Relaxed structures from a DFT study of Mg on Ta's site at the 1/2⟨111⟩ edge dislocation in Ta (Im-3m)

They can include metastable forms and reference structures, such as a clean host or a free molecule. Learned potentials proposed many of the starting structures, and made any amorphous part.

The defect in the dipole's cell (MgTa413), relaxed in PBEsol with the first 233 atoms held:
414
Lattice="32.7401 0 0 0.522 27.8847 -2.6796 0 0 8.0389" pbc="T T T"
Ta 11.855 17.828 -1.352
Ta 14.636 17.769 -1.359
Ta 14.77 22.425 -1.352
Ta 9.01 22.459 -1.354
Ta 11.891 22.471 -1.352
Ta 6.016 26.922 -1.368
Ta 8.977 27.024 -1.365
Ta 6.289 17.736 -1.341
Ta 9.064 17.816 -1.35
Ta 11.919 27.045 -1.347
Ta 14.866 26.98 -1.337
Ta 6.184 5.792 -0.051
Ta 9.29 5.956 -0.074
Ta 5.526 10.532 -0.064
Ta 8.22 10.731 -0.057
Ta 18.372 1.148 -0.014
Ta 3.452 1.175 -0.011
Ta 6.456 1.334 -0.024
Ta 15.372 1.312 -0.002
Ta 9.433 1.44 -0.022
Ta 12.394 1.43 0
Ta 24.4 5.441 -0.013
Ta 30.16 5.448 -0.01
Ta 0.31 5.53 -0.017
Ta 21.514 5.519 -0.007
Ta 3.221 5.647 -0.031
Ta 18.609 5.633 0.006
Ta 15.654 5.775 0.022
Ta 24.496 10.09 -0.008
Ta 27.282 10.057 -0.012
Ta 30.071 10.093 -0.016
Ta 21.73 10.191 0.004
Ta 32.836 10.195 -0.029
Ta 2.827 10.346 -0.049
Ta 18.999 10.337 0.022
Ta 16.301 10.52 0.037
Ta 13.612 10.721 0.035
Ta 10.917 10.816 -0.008
Ta 5.425 15.317 -0.012
Ta 16.416 15.313 -0.011
Ta 8.166 15.443 -0.017
Ta 13.68 15.44 -0.005
Ta 10.923 15.487 -0.01
Ta 8.097 20.133 -0.005
Ta 13.757 20.134 -0.019
Ta 16.574 20.053 -0.031
Ta 10.927 20.164 -0.012
Ta 8.014 24.724 -0.022
Ta 13.852 24.733 -0.004
Ta 10.933 24.766 -0.014
Ta 12.561 5.95 0.053
Ta 7.46 8.271 1.176
Ta 10.058 8.4 1.231
Ta 20.44 3.291 1.316
Ta 2.375 3.358 1.334
Ta 17.459 3.445 1.331
Ta 5.379 3.523 1.317
Ta 14.437 3.62 1.349
Ta 8.407 3.675 1.308
Ta 11.422 3.705 1.332
Ta 26.337 7.727 1.329
Ta 29.168 7.74 1.324
Ta 23.509 7.775 1.338
Ta 31.992 7.807 1.313
Ta 2.052 7.918 1.29
Ta 4.8 8.064 1.252
Ta 20.884 12.626 1.33
Ta 1.853 12.686 1.319
Ta 18.179 12.797 1.345
Ta 4.556 12.866 1.307
Ta 7.261 13.045 1.297
Ta 10 13.134 1.318
Ta 15.557 17.735 1.316
Ta 7.211 17.77 1.335
Ta 9.994 17.827 1.328
Ta 12.784 17.816 1.326
Ta 7.087 22.419 1.327
Ta 15.732 22.398 1.326
Ta 9.971 22.469 1.326
Ta 12.85 22.462 1.329
Ta 15.854 26.941 1.343
Ta 7.006 26.964 1.311
Ta 9.959 27.041 1.319
Ta 12.899 27.032 1.338
Ta 20.7 7.869 1.353
Ta 17.931 8 1.388
Ta 15.235 8.176 1.435
Ta 15.479 12.982 1.357
Ta 12.756 13.113 1.352
Ta 12.629 8.385 1.503
Ta 4.202 5.692 2.644
Ta 7.202 5.856 2.614
Ta 10.363 5.958 2.646
Ta 1.011 10.242 2.645
Ta 3.728 10.404 2.624
Ta 6.424 10.602 2.617
Ta 9.121 10.777 2.63
Ta 4.454 1.229 2.664
Ta 16.371 1.258 2.674
Ta 7.45 1.376 2.654
Ta 13.385 1.398 2.68
Ta 10.42 1.453 2.664
Ta 25.359 5.426 2.667
Ta 28.238 5.42 2.67
Ta 22.477 5.488 2.669
Ta 31.122 5.47 2.668
Ta 1.277 5.566 2.659
Ta 19.581 5.592 2.681
Ta 16.645 5.724 2.694
Ta 13.601 5.907 2.734
Ta 25.423 10.071 2.669
Ta 28.213 10.061 2.667
Ta 30.996 10.12 2.661
Ta 22.649 10.151 2.679
Ta 19.905 10.285 2.695
Ta 17.199 10.456 2.713
Ta 14.51 10.66 2.716
Ta 11.815 10.803 2.696
Ta 17.322 15.259 2.665
Ta 6.336 15.366 2.664
Ta 14.595 15.405 2.675
Ta 9.084 15.467 2.664
Ta 11.843 15.481 2.672
Ta 9.04 20.15 2.671
Ta 14.699 20.112 2.657
Ta 11.871 20.161 2.666
Ta 8.988 24.746 2.66
Ta 14.828 24.707 2.678
Ta 11.906 24.763 2.67
Ta 8.321 8.349 3.827
Ta 5.696 8.124 3.917
Ta 3.371 3.411 4.008
Ta 18.457 3.39 4.005
Ta 6.389 3.582 3.99
Ta 15.448 3.561 4.022
Ta 9.412 3.696 3.997
Ta 12.428 3.689 4.02
Ta 27.281 7.724 4.008
Ta 0.189 7.84 3.988
Ta 21.633 7.833 4.026
Ta 24.45 7.754 4.015
Ta 30.111 7.757 4.001
Ta 2.975 7.963 3.957
Ta 10.906 8.393 4.021
Ta 2.755 12.745 3.994
Ta 19.079 12.739 4.021
Ta 5.456 12.93 3.983
Ta 16.379 12.921 4.033
Ta 8.17 13.087 3.979
Ta 10.92 13.139 4.009
Ta 13.668 13.081 4.038
Ta 16.476 17.695 3.991
Ta 8.136 17.797 4.011
Ta 10.925 17.831 4.008
Ta 13.711 17.797 4.004
Ta 8.049 22.442 4.005
Ta 13.809 22.446 4.009
Ta 10.931 22.473 4.006
Ta 16.845 26.896 4.022
Ta 7.993 26.998 3.992
Ta 10.939 27.048 4.005
Ta 13.882 27.01 4.021
Ta 18.849 7.953 4.055
Ta 16.126 8.109 4.093
Ta 13.497 8.335 4.184
Ta 17.372 1.202 5.349
Ta 5.456 1.284 5.339
Ta 8.444 1.413 5.335
Ta 26.318 5.417 5.347
Ta 29.198 5.43 5.35
Ta 23.439 5.462 5.347
Ta 32.085 5.498 5.346
Ta 2.246 5.605 5.333
Ta 5.189 5.74 5.317
Ta 8.249 5.922 5.276
Ta 26.352 10.06 5.348
Ta 29.143 10.073 5.346
Ta 31.918 10.155 5.336
Ta 1.921 10.292 5.318
Ta 4.627 10.466 5.299
Ta 7.32 10.672 5.3
Ta 10.018 10.806 5.327
Ta 18.225 15.203 5.339
Ta 7.25 15.409 5.342
Ta 10.004 15.482 5.346
Ta 12.814 20.15 5.343
Ta 15.638 20.085 5.333
Ta 9.983 20.16 5.349
Ta 7.038 24.697 5.336
Ta 9.961 24.76 5.342
Ta 11.407 1.449 5.353
Ta 14.378 1.357 5.36
Ta 20.549 5.554 5.356
Ta 17.63 5.677 5.368
Ta 14.644 5.837 5.394
Ta 11.507 5.959 5.377
Ta 23.571 10.117 5.355
Ta 20.815 10.236 5.369
Ta 18.097 10.394 5.388
Ta 15.404 10.589 5.397
Ta 12.712 10.77 5.39
Ta 4.518 15.263 5.351
Ta 15.508 15.362 5.352
Ta 12.762 15.465 5.354
Ta 7.156 20.11 5.358
Ta 15.805 24.675 5.359
Ta 12.879 24.753 5.352
Ta 9.189 8.391 6.52
Ta 3.892 8.011 6.624
Ta 6.586 8.191 6.572
Ta 1.382 3.31 6.697
Ta 19.451 3.338 6.679
Ta 4.373 3.466 6.682
Ta 16.456 3.501 6.696
Ta 7.401 3.637 6.664
Ta 10.419 3.708 6.684
Ta 13.432 3.663 6.708
Ta 25.393 7.737 6.691
Ta 28.225 7.728 6.686
Ta 22.569 7.802 6.701
Ta 31.052 7.78 6.677
Ta 1.123 7.877 6.66
Ta 19.771 7.909 6.722
Ta 19.98 12.682 6.695
Ta 3.656 12.804 6.67
Ta 17.279 12.858 6.708
Ta 6.357 12.991 6.659
Ta 14.575 13.037 6.719
Ta 9.083 13.117 6.666
Ta 11.839 13.132 6.7
Ta 17.023 8.051 6.76
Ta 14.357 8.252 6.83
Ta 11.758 8.401 6.805
Ta 26.593 21.914 -1.474
Ta 25.498 17.112 -1.406
Ta 22.804 17.3 -1.411
Ta 20.115 17.492 -1.395
Ta 17.393 17.649 -1.373
Ta 23.525 22.057 -1.398
Ta 20.565 22.207 -1.373
Ta 17.655 22.33 -1.36
Ta 6.124 22.392 -1.35
Ta 23.819 26.538 -1.359
Ta 29.778 26.499 -1.36
Ta 20.83 26.687 -1.35
Ta 3.021 26.77 -1.359
Ta 28.194 17.068 -1.333
Ta 30.893 17.211 -1.296
Ta 0.841 17.422 -1.297
Ta 3.547 17.6 -1.321
Ta 29.983 21.972 -1.285
Ta 33.031 22.15 -1.318
Ta 3.228 22.285 -1.337
Ta 26.804 26.433 -1.348
Ta 32.757 26.605 -1.346
Ta 17.838 26.847 -1.339
Ta 24.73 19.552 -0.2
Ta 27.299 19.464 -0.078
Ta 22.092 19.777 -0.093
Ta 19.363 19.929 -0.057
Ta 27.272 0.841 -0.01
Ta 24.329 0.881 -0.02
Ta 30.217 0.893 -0.002
Ta 0.449 1.015 -0.003
Ta 21.364 0.993 -0.021
Ta 27.279 5.417 -0.011
Ta 27.284 14.741 -0.017
Ta 24.538 14.802 -0.048
Ta 30.038 14.796 0.02
Ta 21.828 14.967 -0.038
Ta 32.753 14.956 0.016
Ta 2.713 15.145 0.002
Ta 19.127 15.146 -0.026
Ta 2.493 19.926 0.04
Ta 5.279 20.049 0.007
Ta 25.778 24.193 -0.026
Ta 22.751 24.325 -0.016
Ta 28.817 24.269 -0.042
Ta 31.816 24.304 -0.005
Ta 2.099 24.48 -0.016
Ta 19.745 24.498 -0.006
Ta 5.075 24.625 -0.025
Ta 16.782 24.638 0.001
Ta 32.508 19.763 0.081
Ta 29.888 19.525 0.202
Ta 26.304 3.127 1.329
Ta 29.222 3.144 1.333
Ta 23.382 3.18 1.32
Ta 32.154 3.228 1.339
Ta 26.362 12.405 1.322
Ta 29.122 12.418 1.332
Ta 23.609 12.482 1.319
Ta 31.871 12.521 1.333
Ta 26.396 17.078 1.286
Ta 23.698 17.228 1.274
Ta 21.011 17.43 1.278
Ta 18.303 17.6 1.301
Ta 24.511 21.986 1.263
Mg 27.793 21.955 1.325
Ta 21.534 22.158 1.301
Ta 4.195 22.325 1.337
Ta 18.619 22.292 1.316
Ta 27.788 26.433 1.331
Ta 24.827 26.484 1.325
Ta 30.754 26.503 1.332
Ta 21.835 26.63 1.326
Ta 1.014 26.658 1.33
Ta 4.02 26.823 1.317
Ta 18.836 26.793 1.337
Ta 29.091 17.1 1.373
Ta 31.789 17.274 1.383
Ta 1.742 17.483 1.376
Ta 4.457 17.649 1.351
Ta 31.054 22.023 1.387
Ta 1.282 22.193 1.353
Ta 25.602 19.49 2.459
Ta 25.448 14.771 2.637
Ta 22.728 14.908 2.636
Ta 20.027 15.087 2.648
Ta 22.991 19.717 2.567
Ta 20.281 19.882 2.609
Ta 17.508 20.013 2.644
Ta 22.356 0.945 2.658
Ta 25.31 0.857 2.661
Ta 28.252 0.857 2.675
Ta 31.207 0.926 2.683
Ta 1.449 1.066 2.676
Ta 19.37 1.095 2.663
Ta 28.205 14.747 2.676
Ta 30.947 14.836 2.703
Ta 0.913 15.021 2.69
Ta 3.615 15.204 2.677
Ta 0.672 19.822 2.743
Ta 3.416 19.971 2.707
Ta 6.216 20.083 2.682
Ta 29.791 24.211 2.685
Ta 23.76 24.274 2.659
Ta 26.753 24.256 2.703
Ta 20.739 24.446 2.669
Ta 32.824 24.358 2.671
Ta 3.093 24.532 2.66
Ta 17.765 24.595 2.679
Ta 6.059 24.664 2.654
Ta 28.186 19.473 2.765
Ta 30.759 19.593 2.849
Ta 25.587 21.947 3.941
Ta 27.276 3.125 4.009
Ta 21.425 3.247 3.995
Ta 24.358 3.155 4.002
Ta 30.196 3.164 4.015
Ta 0.394 3.263 4.02
Ta 24.524 12.447 3.998
Ta 27.282 12.399 4.005
Ta 30.041 12.444 4.015
Ta 21.788 12.574 4.004
Ta 32.782 12.572 4.009
Ta 27.293 17.059 3.993
Ta 24.595 17.172 3.953
Ta 21.909 17.37 3.953
Ta 2.64 17.545 4.048
Ta 19.211 17.549 3.973
Ta 5.37 17.695 4.024
Ta 22.526 22.117 3.971
Ta 32.036 22.092 4.049
Ta 2.251 22.243 4.027
Ta 19.587 22.25 3.991
Ta 5.161 22.36 4.012
Ta 16.692 22.364 4.003
Ta 28.77 26.439 4.007
Ta 25.799 26.486 4.017
Ta 22.829 26.58 4.004
Ta 31.763 26.559 4.016
Ta 2.021 26.715 4.005
Ta 19.833 26.74 4.013
Ta 5.02 26.875 3.994
Ta 29.989 17.145 4.063
Ta 32.684 17.35 4.068
Ta 28.975 21.924 4.134
Ta 26.467 19.471 5.174
Ta 23.868 19.656 5.204
Ta 23.341 0.91 5.334
Ta 26.291 0.852 5.343
Ta 20.368 1.042 5.338
Ta 26.363 14.751 5.329
Ta 23.631 14.852 5.311
Ta 20.927 15.029 5.324
Ta 21.19 19.833 5.276
Ta 18.437 19.974 5.314
Ta 24.764 24.232 5.335
Ta 27.783 24.165 5.349
Ta 1.1 24.424 5.346
Ta 21.737 24.392 5.347
Ta 4.09 24.581 5.337
Ta 29.234 0.865 5.357
Ta 32.194 0.964 5.358
Ta 2.45 1.119 5.352
Ta 29.123 14.767 5.369
Ta 31.852 14.893 5.382
Ta 1.812 15.085 5.365
Ta 1.577 19.878 5.413
Ta 4.346 20.014 5.375
Ta 30.807 24.253 5.36
Ta 18.75 24.549 5.357
Ta 29.021 19.492 5.541
Ta 31.623 19.702 5.479
Ta 25.331 3.137 6.685
Ta 28.249 3.13 6.689
Ta 22.403 3.214 6.677
Ta 31.174 3.192 6.696
Ta 25.442 12.42 6.678
Ta 28.203 12.404 6.688
Ta 22.697 12.525 6.68
Ta 30.958 12.478 6.694
Ta 0.95 12.627 6.684

The defect in the dipole's cell (MgTa413), relaxed in PBEsol with the first 230 atoms held:
414
Lattice="32.7401 0 0 0.522 27.8847 -2.6796 0 0 8.0389" pbc="T T T"
Ta 11.855 17.828 -1.352
Ta 14.636 17.769 -1.359
Ta 6.124 22.392 -1.351
Ta 14.77 22.425 -1.352
Ta 9.01 22.459 -1.354
Ta 11.891 22.471 -1.352
Ta 20.839 26.683 -1.354
Ta 3.021 26.77 -1.357
Ta 6.016 26.922 -1.368
Ta 8.977 27.024 -1.365
Ta 6.289 17.736 -1.341
Ta 9.064 17.816 -1.35
Ta 17.841 26.846 -1.341
Ta 11.919 27.045 -1.347
Ta 14.866 26.98 -1.337
Ta 6.184 5.792 -0.051
Ta 9.29 5.956 -0.074
Ta 5.526 10.532 -0.064
Ta 8.22 10.731 -0.057
Ta 27.271 0.84 -0.009
Ta 24.329 0.877 -0.025
Ta 30.217 0.892 0.003
Ta 0.45 1.016 0.001
Ta 21.366 0.99 -0.026
Ta 18.372 1.148 -0.014
Ta 3.452 1.175 -0.011
Ta 6.456 1.334 -0.024
Ta 15.372 1.312 -0.002
Ta 9.433 1.44 -0.022
Ta 12.394 1.43 0
Ta 24.4 5.441 -0.013
Ta 27.278 5.415 -0.011
Ta 30.16 5.448 -0.01
Ta 0.31 5.53 -0.017
Ta 21.514 5.519 -0.007
Ta 3.221 5.647 -0.031
Ta 18.609 5.633 0.006
Ta 15.654 5.775 0.022
Ta 16.301 10.52 0.037
Ta 13.612 10.721 0.035
Ta 10.917 10.816 -0.008
Ta 8.166 15.443 -0.017
Ta 13.68 15.44 -0.005
Ta 10.923 15.487 -0.01
Ta 8.097 20.133 -0.005
Ta 13.757 20.134 -0.019
Ta 10.927 20.164 -0.012
Ta 5.075 24.625 -0.025
Ta 16.786 24.638 0.001
Ta 8.014 24.724 -0.022
Ta 13.852 24.733 -0.004
Ta 10.933 24.766 -0.014
Ta 12.561 5.95 0.053
Ta 7.46 8.271 1.176
Ta 10.058 8.4 1.231
Ta 26.304 3.124 1.326
Ta 29.222 3.143 1.336
Ta 23.382 3.18 1.318
Ta 32.152 3.226 1.341
Ta 20.44 3.291 1.316
Ta 2.375 3.358 1.334
Ta 17.459 3.445 1.331
Ta 5.379 3.523 1.317
Ta 14.437 3.62 1.349
Ta 8.407 3.675 1.308
Ta 11.422 3.705 1.332
Ta 2.052 7.918 1.29
Ta 4.8 8.064 1.252
Ta 7.261 13.045 1.297
Ta 10 13.134 1.318
Ta 15.557 17.735 1.316
Ta 7.211 17.77 1.335
Ta 9.994 17.827 1.328
Ta 12.784 17.816 1.326
Ta 7.087 22.419 1.327
Ta 15.732 22.398 1.326
Ta 9.971 22.469 1.326
Ta 12.85 22.462 1.329
Ta 1.018 26.662 1.331
Ta 4.022 26.824 1.318
Ta 18.84 26.792 1.334
Ta 15.854 26.941 1.343
Ta 7.006 26.964 1.311
Ta 9.959 27.041 1.319
Ta 12.899 27.032 1.338
Ta 17.931 8 1.388
Ta 15.235 8.176 1.435
Ta 15.479 12.982 1.357
Ta 12.756 13.113 1.352
Ta 12.629 8.385 1.503
Ta 4.202 5.692 2.644
Ta 7.202 5.856 2.614
Ta 10.363 5.958 2.646
Ta 6.424 10.602 2.617
Ta 9.121 10.777 2.63
Ta 28.251 0.848 2.677
Ta 22.357 0.944 2.652
Ta 25.311 0.855 2.658
Ta 31.204 0.927 2.684
Ta 1.449 1.067 2.677
Ta 19.371 1.094 2.661
Ta 4.454 1.229 2.664
Ta 16.371 1.258 2.674
Ta 7.45 1.376 2.654
Ta 13.385 1.398 2.68
Ta 10.42 1.453 2.664
Ta 25.359 5.426 2.667
Ta 28.238 5.42 2.67
Ta 22.477 5.488 2.669
Ta 31.122 5.47 2.668
Ta 1.277 5.566 2.659
Ta 19.581 5.592 2.681
Ta 16.645 5.724 2.694
Ta 13.601 5.907 2.734
Ta 17.199 10.456 2.713
Ta 14.51 10.66 2.716
Ta 11.815 10.803 2.696
Ta 6.336 15.366 2.664
Ta 14.595 15.405 2.675
Ta 9.084 15.467 2.664
Ta 11.843 15.481 2.672
Ta 6.216 20.083 2.682
Ta 9.04 20.15 2.671
Ta 14.699 20.112 2.657
Ta 11.871 20.161 2.666
Ta 17.771 24.595 2.679
Ta 6.058 24.664 2.655
Ta 8.988 24.746 2.66
Ta 14.828 24.707 2.678
Ta 11.906 24.763 2.67
Ta 8.321 8.349 3.827
Ta 5.696 8.124 3.917
Ta 27.276 3.122 4.009
Ta 21.424 3.248 3.995
Ta 24.357 3.154 4
Ta 30.196 3.165 4.017
Ta 0.395 3.265 4.02
Ta 3.371 3.411 4.008
Ta 18.457 3.39 4.005
Ta 6.389 3.582 3.99
Ta 15.448 3.561 4.022
Ta 9.412 3.696 3.997
Ta 12.428 3.689 4.02
Ta 2.975 7.963 3.957
Ta 10.906 8.393 4.021
Ta 5.456 12.93 3.983
Ta 16.379 12.921 4.033
Ta 8.17 13.087 3.979
Ta 10.92 13.139 4.009
Ta 13.668 13.081 4.038
Ta 8.136 17.797 4.011
Ta 10.925 17.831 4.008
Ta 13.711 17.797 4.004
Ta 5.159 22.36 4.012
Ta 8.049 22.442 4.005
Ta 13.809 22.446 4.009
Ta 16.695 22.367 4.003
Ta 10.931 22.473 4.006
Ta 2.019 26.716 4.007
Ta 19.839 26.737 4.01
Ta 5.021 26.875 3.994
Ta 16.845 26.896 4.022
Ta 7.993 26.998 3.992
Ta 10.939 27.048 4.005
Ta 13.882 27.01 4.021
Ta 18.849 7.953 4.055
Ta 16.126 8.109 4.093
Ta 13.497 8.335 4.184
Ta 26.291 0.843 5.343
Ta 23.344 0.906 5.332
Ta 20.37 1.039 5.337
Ta 17.372 1.202 5.349
Ta 5.456 1.284 5.339
Ta 8.444 1.413 5.335
Ta 26.318 5.417 5.347
Ta 29.198 5.43 5.35
Ta 23.439 5.462 5.347
Ta 32.085 5.498 5.346
Ta 2.246 5.605 5.333
Ta 5.189 5.74 5.317
Ta 8.249 5.922 5.276
Ta 4.627 10.466 5.299
Ta 7.32 10.672 5.3
Ta 10.018 10.806 5.327
Ta 7.25 15.409 5.342
Ta 10.004 15.482 5.346
Ta 12.814 20.15 5.343
Ta 15.638 20.085 5.333
Ta 9.983 20.16 5.349
Ta 4.088 24.581 5.337
Ta 7.038 24.697 5.336
Ta 9.961 24.76 5.342
Ta 29.233 0.866 5.36
Ta 32.195 0.968 5.363
Ta 2.45 1.121 5.352
Ta 11.407 1.449 5.353
Ta 14.378 1.357 5.36
Ta 20.549 5.554 5.356
Ta 17.63 5.677 5.368
Ta 14.644 5.837 5.394
Ta 11.507 5.959 5.377
Ta 15.404 10.589 5.397
Ta 12.712 10.77 5.39
Ta 15.508 15.362 5.352
Ta 12.762 15.465 5.354
Ta 7.156 20.11 5.358
Ta 15.805 24.675 5.359
Ta 12.879 24.753 5.352
Ta 9.189 8.391 6.52
Ta 3.892 8.011 6.624
Ta 6.586 8.191 6.572
Ta 25.331 3.135 6.682
Ta 28.249 3.129 6.692
Ta 22.405 3.211 6.675
Ta 31.172 3.193 6.699
Ta 1.382 3.31 6.697
Ta 19.451 3.338 6.679
Ta 4.373 3.466 6.682
Ta 16.456 3.501 6.696
Ta 7.401 3.637 6.664
Ta 10.419 3.708 6.684
Ta 13.432 3.663 6.708
Ta 19.771 7.909 6.722
Ta 6.357 12.991 6.659
Ta 14.575 13.037 6.719
Ta 9.083 13.117 6.666
Ta 11.839 13.132 6.7
Ta 17.023 8.051 6.76
Ta 14.357 8.252 6.83
Ta 11.758 8.401 6.805
Ta 25.501 17.119 -1.435
Ta 22.811 17.294 -1.413
Ta 20.107 17.488 -1.392
Ta 17.389 17.65 -1.374
Ta 26.734 21.936 -1.379
Ta 23.571 22.047 -1.403
Ta 20.579 22.209 -1.375
Ta 17.66 22.333 -1.361
Ta 26.804 26.439 -1.358
Ta 23.834 26.528 -1.364
Ta 28.199 17.079 -1.283
Ta 30.883 17.228 -1.304
Ta 0.836 17.426 -1.291
Ta 3.544 17.599 -1.321
Ta 29.966 21.977 -1.273
Ta 33.018 22.151 -1.319
Ta 3.223 22.285 -1.336
Ta 29.767 26.479 -1.338
Ta 32.756 26.608 -1.342
Ta 24.715 19.543 -0.199
Ta 22.083 19.777 -0.104
Ta 19.359 19.932 -0.062
Ta 24.494 10.089 -0.01
Ta 27.282 10.054 -0.012
Ta 30.071 10.092 -0.014
Ta 21.731 10.194 0.002
Ta 32.835 10.199 -0.027
Ta 2.826 10.346 -0.047
Ta 18.999 10.337 0.021
Ta 27.287 14.736 -0.013
Ta 24.552 14.813 -0.044
Ta 30.022 14.812 0.02
Ta 21.83 14.965 -0.042
Ta 32.745 14.964 0.017
Ta 2.708 15.146 0.003
Ta 19.128 15.145 -0.027
Ta 5.426 15.316 -0.012
Ta 16.416 15.312 -0.011
Ta 27.295 19.495 -0.015
Ta 2.49 19.926 0.04
Ta 5.278 20.051 0.007
Ta 16.574 20.053 -0.03
Ta 25.784 24.201 -0.022
Ta 28.8 24.195 -0.001
Ta 22.764 24.324 -0.029
Ta 31.824 24.31 0.008
Ta 2.101 24.48 -0.011
Ta 19.754 24.496 -0.011
Ta 32.504 19.771 0.083
Ta 29.872 19.538 0.176
Ta 26.336 7.723 1.33
Ta 29.17 7.739 1.323
Ta 23.508 7.775 1.338
Ta 31.995 7.805 1.314
Ta 26.369 12.407 1.329
Ta 29.13 12.398 1.323
Ta 23.608 12.478 1.313
Ta 31.874 12.527 1.335
Ta 20.886 12.63 1.329
Ta 1.853 12.687 1.321
Ta 18.18 12.797 1.344
Ta 4.556 12.867 1.309
Ta 26.377 17.08 1.255
Ta 23.696 17.231 1.281
Ta 21.007 17.428 1.27
Ta 18.301 17.601 1.299
Ta 24.615 21.984 1.252
Ta 21.57 22.161 1.299
Ta 4.193 22.324 1.337
Ta 18.629 22.294 1.313
Ta 27.79 26.437 1.333
Ta 24.826 26.489 1.315
Ta 30.761 26.514 1.342
Ta 21.84 26.627 1.321
Ta 20.699 7.869 1.351
Ta 29.076 17.117 1.409
Ta 31.77 17.291 1.39
Ta 1.737 17.486 1.37
Ta 4.457 17.65 1.35
Ta 27.839 21.934 1.356
Ta 31.012 22.038 1.384
Ta 1.27 22.199 1.354
Ta 25.581 19.51 2.477
Ta 1.012 10.242 2.648
Ta 3.728 10.404 2.625
Ta 25.454 14.778 2.649
Ta 22.739 14.91 2.636
Ta 20.027 15.082 2.645
Ta 22.977 19.705 2.555
Ta 20.277 19.889 2.6
Ta 17.507 20.017 2.642
Ta 23.772 24.266 2.646
Ta 25.42 10.067 2.668
Ta 28.211 10.054 2.671
Ta 30.997 10.122 2.663
Ta 22.647 10.152 2.678
Ta 19.905 10.285 2.693
Ta 28.218 14.698 2.654
Ta 30.936 14.851 2.702
Ta 0.911 15.02 2.688
Ta 3.612 15.206 2.679
Ta 17.321 15.26 2.664
Ta 0.669 19.833 2.744
Ta 3.416 19.971 2.706
Ta 26.787 24.185 2.665
Ta 29.806 24.215 2.689
Ta 20.754 24.441 2.663
Ta 32.835 24.371 2.68
Ta 3.097 24.533 2.662
Ta 28.159 19.498 2.786
Ta 30.744 19.621 2.823
Ta 24.539 17.171 3.946
Ta 25.642 21.933 3.949
Ta 27.281 7.72 4.007
Ta 0.189 7.841 3.989
Ta 21.633 7.834 4.024
Ta 24.449 7.752 4.015
Ta 30.113 7.755 4
Ta 24.529 12.45 3.997
Ta 27.283 12.387 4.006
Ta 30.038 12.451 4.016
Ta 21.79 12.575 4.003
Ta 32.779 12.577 4.011
Ta 2.753 12.745 3.996
Ta 19.08 12.739 4.018
Mg 27.288 17.029 4.006
Ta 21.885 17.367 3.954
Ta 2.641 17.545 4.046
Ta 19.203 17.547 3.971
Ta 5.37 17.696 4.025
Ta 16.476 17.695 3.99
Ta 22.555 22.111 3.972
Ta 32.031 22.102 4.047
Ta 2.25 22.243 4.029
Ta 19.601 22.253 3.988
Ta 28.777 26.448 4.019
Ta 25.816 26.454 3.996
Ta 22.839 26.574 3.997
Ta 31.756 26.557 4.02
Ta 30.039 17.169 4.068
Ta 32.697 17.364 4.064
Ta 28.939 21.929 4.066
Ta 26.428 19.498 5.226
Ta 23.842 19.627 5.195
Ta 26.353 10.053 5.344
Ta 29.145 10.069 5.347
Ta 31.919 10.157 5.336
Ta 1.921 10.293 5.32
Ta 23.638 14.852 5.313
Ta 20.924 15.02 5.326
Ta 18.226 15.204 5.337
Ta 21.178 19.84 5.273
Ta 18.434 19.976 5.311
Ta 24.78 24.224 5.328
Ta 21.756 24.385 5.337
Ta 23.57 10.118 5.352
Ta 20.814 10.236 5.366
Ta 18.097 10.395 5.388
Ta 26.355 14.698 5.36
Ta 29.118 14.777 5.364
Ta 31.835 14.909 5.378
Ta 1.808 15.083 5.369
Ta 4.519 15.263 5.352
Ta 1.57 19.884 5.416
Ta 4.345 20.014 5.374
Ta 27.798 24.183 5.351
Ta 30.815 24.256 5.372
Ta 1.098 24.426 5.355
Ta 18.76 24.547 5.354
Ta 29.005 19.509 5.537
Ta 31.608 19.7 5.463
Ta 25.392 7.736 6.692
Ta 28.225 7.725 6.685
Ta 22.567 7.8 6.7
Ta 31.053 7.779 6.677
Ta 1.123 7.877 6.661
Ta 25.436 12.398 6.689
Ta 28.198 12.406 6.684
Ta 22.694 12.526 6.678
Ta 30.96 12.479 6.701
Ta 0.945 12.633 6.684
Ta 19.979 12.682 6.693
Ta 3.655 12.804 6.672
Ta 17.278 12.858 6.707
